Relaxed surfaces of W10Ge10Si9 (P-4)

Miller indices refer to the conventional cell with roughly a = 7.6 Å, c = 7.7 Å. A slab's termination, or an adsorbate's site, needn't be the most stable one. Unless it was free, the lattice is the bulk crystal's, which may come from another functional.

A (001) slab (20 Ge, 18 Si and 20 W atoms), relaxed in r2SCAN:
58
Lattice="7.5655 0 0 0 7.5655 0 0 0 28.6757" pbc="T T F"
Ge 3.783 0 7.406
Ge 5.28 3.085 7.468
Ge 2.286 4.481 7.468
Ge 0.713 1.453 7.726
Ge 6.852 6.113 7.726
W 5.946 0.797 8.473
W 1.62 6.769 8.473
W 2.983 2.292 8.617
W 0 3.783 8.611
W 4.583 5.273 8.617
Si 2.043 0.705 10.467
Si 4.463 1.474 10.453
Si 6.844 2.05 10.472
Si 1.469 3.091 10.509
Si 3.783 3.783 10.488
Si 6.097 4.474 10.509
Si 0.721 5.516 10.472
Si 3.103 6.091 10.453
Si 5.522 6.861 10.467
W 3.783 0 12.348
W 0.766 1.561 12.412
W 5.29 2.989 12.361
W 2.275 4.577 12.361
W 6.799 6.004 12.412
Ge 6.092 0.723 13.5
Ge 3.018 2.274 13.548
Ge 4.547 5.292 13.548
Ge 1.473 6.842 13.5
Ge 0 3.783 13.567
Ge 3.783 0 15.109
Ge 5.292 3.018 15.127
Ge 2.274 4.547 15.127
Ge 0.723 1.473 15.176
Ge 6.842 6.092 15.176
W 6.004 0.766 16.263
W 2.989 2.275 16.315
W 0 3.783 16.328
W 4.577 5.29 16.315
W 1.561 6.799 16.263
Si 2.05 0.721 18.203
Si 4.474 1.469 18.167
Si 6.861 2.043 18.209
Si 1.474 3.103 18.223
Si 3.783 3.783 18.188
Si 6.091 4.463 18.223
Si 0.705 5.522 18.209
Si 3.091 6.097 18.167
Si 5.516 6.844 18.203
W 3.783 0 20.065
W 5.273 2.983 20.059
W 2.292 4.583 20.059
W 0.797 1.62 20.202
W 6.769 5.946 20.202
Ge 6.113 0.713 20.95
Ge 1.453 6.852 20.95
Ge 3.085 2.286 21.208
Ge 4.481 5.28 21.208
Ge 0 3.783 21.27
